Relaxed structures: P-3m1 Ni2In3(0001) on C2/m AlNbO4(20-1)

5 cells of Ni2In3(0001) on 3 of AlNbO4(20-1), with [1-100] along [1-12]; the film is strained by +5.0% and −4.5% in the plane and +0.4% along its normal. The learned potential PET-MAD placed the film on the substrate, for up to three pairs of terminations. DFT then relaxed up to 6 Å on each side of the interface, with the rest of the substrate held and the rest of the film rigid, and the same atoms of each slab alone.

The interface (24 Al, 45 In, 24 Nb, 30 Ni and 96 O atoms), relaxed in r2SCAN+rVV10:
219
Lattice="-1.8774 7.3836 0 -11.2646 0 0 0 0 50.4" pbc="T T F"
O -11.264 5.112 6.521
O -7.509 5.112 6.521
O -3.754 5.112 6.521
Nb -9.386 5.038 7.24
Nb -5.631 5.038 7.24
Nb -1.876 5.038 7.24
O -9.387 3.496 8.136
O -5.632 3.496 8.136
O -1.877 3.496 8.136
O -9.39 6.371 8.402
O -5.635 6.371 8.402
O -1.881 6.371 8.402
O -11.265 1.669 9.069
O -7.51 1.669 9.069
O -3.755 1.669 9.069
Al -9.387 2.072 9.29
Al -5.632 2.072 9.29
Al -1.877 2.072 9.29
Al -11.264 0.053 9.969
Al -7.509 0.053 9.969
Al -3.754 0.053 9.969
O -9.387 0.377 10.168
O -5.632 0.377 10.168
O -1.877 0.377 10.168
O -9.387 2.94 10.877
O -5.633 2.94 10.877
O -1.878 2.94 10.877
O -9.388 5.833 10.922
O -5.633 5.833 10.922
O -1.878 5.833 10.922
O -11.265 0.974 11.76
O -7.51 0.974 11.76
O -3.755 0.974 11.76
Nb -9.387 4.42 12.018
Nb -5.632 4.42 12.018
Nb -1.877 4.42 12.018
Nb -9.388 1.071 12.309
Nb -5.633 1.071 12.309
Nb -1.878 1.071 12.309
O -11.265 4.503 12.579
O -7.51 4.503 12.579
O -3.755 4.503 12.579
O -9.387 2.557 13.436
O -5.632 2.557 13.436
O -1.877 2.557 13.436
O -11.265 7.04 13.407
O -7.51 7.04 13.407
O -3.755 7.04 13.407
O -9.387 5.062 14.109
O -5.632 5.062 14.109
O -1.877 5.062 14.109
Al -11.265 5.431 14.285
Al -7.51 5.431 14.285
Al -3.755 5.431 14.285
Al -9.387 3.363 15.093
Al -5.632 3.363 15.093
Al -1.877 3.363 15.093
O -11.265 3.732 15.269
O -7.51 3.732 15.269
O -3.755 3.732 15.269
O -11.265 6.237 15.942
O -7.51 6.237 15.942
O -3.755 6.237 15.942
O -9.387 1.754 15.971
O -5.632 1.754 15.971
O -1.877 1.754 15.971
O -9.387 4.29 16.8
O -5.632 4.29 16.8
O -1.877 4.29 16.8
Nb -9.387 0.342 17.075
Nb -5.632 0.342 17.075
Nb -1.877 0.342 17.075
Nb -11.265 4.408 17.352
Nb -7.51 4.408 17.352
Nb -3.755 4.408 17.352
O -11.265 0.459 17.627
O -7.51 0.459 17.627
O -3.755 0.459 17.627
O -11.265 2.995 18.456
O -7.51 2.995 18.456
O -3.755 2.995 18.456
O -11.265 5.896 18.485
O -7.51 5.896 18.485
O -3.755 5.896 18.485
O -9.387 1.018 19.158
O -5.632 1.018 19.158
O -1.877 1.018 19.158
Al -11.265 1.387 19.334
Al -7.51 1.387 19.334
Al -3.755 1.387 19.334
Al -11.265 6.702 20.142
Al -7.51 6.702 20.142
Al -3.755 6.702 20.142
O -9.387 7.071 20.318
O -5.632 7.071 20.318
O -1.877 7.071 20.318
O -11.265 2.193 20.992
O -7.51 2.193 20.992
O -3.755 2.193 20.992
O -11.265 5.094 21.021
O -7.51 5.094 21.021
O -3.755 5.094 21.021
O -9.384 0.243 21.848
O -5.635 0.245 21.846
O -1.875 0.244 21.845
Nb -11.255 3.683 22.125
Nb -7.511 3.681 22.125
Nb -3.754 3.683 22.122
Nb -7.509 0.338 22.41
Nb -11.263 0.351 22.396
Nb -3.755 0.35 22.391
O -9.384 3.787 22.671
O -5.633 3.788 22.663
O -1.87 3.798 22.663
O -11.262 1.83 23.547
O -3.749 1.837 23.531
O -9.383 6.309 23.51
O -5.639 6.311 23.473
O -1.868 6.32 23.489
O -7.507 1.808 23.569
O -11.252 4.394 24.249
O -7.511 4.371 24.244
O -3.752 4.401 24.22
Al -5.64 4.712 24.439
Al -1.867 4.711 24.426
Al -9.375 4.71 24.48
Al -11.267 2.689 25.143
Al -3.745 2.72 25.112
Al -7.499 2.68 25.163
O -5.616 3.101 25.347
O -1.872 3.107 25.337
O -9.392 3.082 25.366
O -1.909 5.735 26.002
O -5.671 5.769 25.981
O -9.29 5.761 26.066
O -3.712 1.308 26.231
O -11.334 1.252 26.287
O -7.46 1.322 26.39
Nb -5.652 7.142 27.105
Nb -9.293 7.111 27.225
Nb -1.904 7.072 27.152
O -11.273 7.067 27.701
O -3.793 6.988 27.83
O -7.421 7.149 27.84
In -4.881 2.409 29.431
In -1.287 3.377 29.609
In -8.447 4.716 29.553
In -9.431 0.441 29.733
In -4.089 5.865 29.684
Ni -10.118 2.804 30.722
Ni -5.991 4.368 30.682
Ni -1.801 5.775 30.735
Ni -9.068 7.081 30.699
Ni -2.961 1.45 30.772
In -7.586 2.312 31.248
In -6.561 6.883 31.209
In -0.568 0.853 31.367
In -10.694 5.239 31.487
In -3.488 3.85 31.792
Ni -5.242 1.901 32.219
Ni -8.225 4.841 32.212
Ni -4.151 6.356 32.247
Ni -9.391 0.346 32.293
Ni -1.067 3.296 32.295
In -9.931 2.822 33.315
In -5.931 4.373 33.32
In -1.727 5.842 33.348
In -8.83 7.3 33.294
In -2.87 1.328 33.359
In -9.489 0.357 34.877
In -5.359 1.834 34.877
In -1.228 3.311 34.877
In -8.363 4.787 34.877
In -4.232 6.264 34.877
Ni -2.977 1.342 36.011
Ni -10.111 2.818 36.011
Ni -5.981 4.295 36.011
Ni -1.851 5.772 36.011
Ni -8.985 7.249 36.011
In -0.553 0.864 36.755
In -7.687 2.341 36.755
In -3.557 3.818 36.755
In -10.691 5.295 36.755
In -6.561 6.771 36.755
Ni -9.395 0.388 37.497
Ni -5.265 1.865 37.497
Ni -1.134 3.342 37.497
Ni -8.269 4.819 37.497
Ni -4.138 6.295 37.497
In -2.882 1.369 38.632
In -10.017 2.846 38.632
In -5.886 4.323 38.632
In -1.756 5.8 38.632
In -8.89 7.276 38.632
In -9.51 0.351 40.167
In -5.38 1.827 40.167
In -1.25 3.304 40.167
In -8.384 4.781 40.167
In -4.253 6.258 40.167
Ni -2.983 1.337 41.221
Ni -10.118 2.814 41.221
Ni -5.987 4.29 41.221
Ni -1.857 5.767 41.221
Ni -8.991 7.244 41.221
In -0.561 0.866 42.095
In -7.695 2.343 42.095
In -3.565 3.819 42.095
In -10.699 5.296 42.095
In -6.569 6.773 42.095
Ni -9.38 0.408 42.773
Ni -5.25 1.885 42.773
Ni -1.12 3.361 42.773
Ni -8.254 4.838 42.773
Ni -4.124 6.315 42.773
In -2.939 1.334 43.9
In -10.073 2.81 43.9
In -5.943 4.287 43.9
In -1.813 5.764 43.9
In -8.947 7.24 43.9

The strained slab of P-3m1 Ni2In3(0001) alone (45 In and 30 Ni atoms), relaxed in r2SCAN+rVV10:
75
Lattice="-1.8774 7.3836 0 -11.2646 0 0 0 0 28" pbc="T T F"
In -9.408 0.391 6.858
In -5.271 1.882 6.856
In -1.141 3.352 6.859
In -8.282 4.83 6.857
In -4.146 6.308 6.858
Ni -2.926 1.362 7.945
Ni -10.061 2.836 7.945
Ni -5.931 4.316 7.945
Ni -1.799 5.792 7.944
Ni -8.937 7.266 7.945
In -0.49 0.893 8.668
In -7.624 2.368 8.659
In -3.494 3.848 8.664
In -10.628 5.321 8.67
In -6.499 6.801 8.661
Ni -9.33 0.421 9.526
Ni -5.2 1.899 9.525
Ni -1.07 3.375 9.526
Ni -8.203 4.851 9.525
Ni -4.075 6.329 9.525
In -2.815 1.406 10.567
In -9.946 2.881 10.567
In -5.817 4.359 10.566
In -1.688 5.835 10.567
In -8.82 7.313 10.567
In -9.443 0.384 12.125
In -5.313 1.861 12.125
In -1.182 3.338 12.125
In -8.316 4.814 12.125
In -4.186 6.291 12.125
Ni -2.931 1.369 13.26
Ni -10.065 2.845 13.26
Ni -5.935 4.322 13.26
Ni -1.805 5.799 13.26
Ni -8.939 7.276 13.26
In -0.507 0.891 14.003
In -7.641 2.368 14.003
In -3.511 3.845 14.003
In -10.645 5.322 14.003
In -6.515 6.798 14.003
Ni -9.349 0.415 14.745
Ni -5.219 1.892 14.745
Ni -1.088 3.369 14.745
Ni -8.223 4.846 14.745
Ni -4.092 6.322 14.745
In -2.836 1.397 15.88
In -9.971 2.873 15.88
In -5.84 4.35 15.88
In -1.71 5.827 15.88
In -8.844 7.303 15.88
In -9.464 0.378 17.415
In -5.334 1.854 17.415
In -1.204 3.331 17.415
In -8.338 4.808 17.415
In -4.207 6.285 17.415
Ni -2.937 1.364 18.469
Ni -10.072 2.841 18.469
Ni -5.941 4.317 18.469
Ni -1.811 5.794 18.469
Ni -8.945 7.271 18.469
In -0.515 0.893 19.344
In -7.649 2.37 19.344
In -3.519 3.846 19.344
In -10.653 5.323 19.344
In -6.523 6.8 19.344
Ni -9.335 0.435 20.021
Ni -5.204 1.912 20.021
Ni -1.074 3.389 20.021
Ni -8.208 4.865 20.021
Ni -4.078 6.342 20.021
In -2.893 1.361 21.148
In -10.027 2.837 21.148
In -5.897 4.314 21.148
In -1.767 5.791 21.148
In -8.901 7.268 21.148
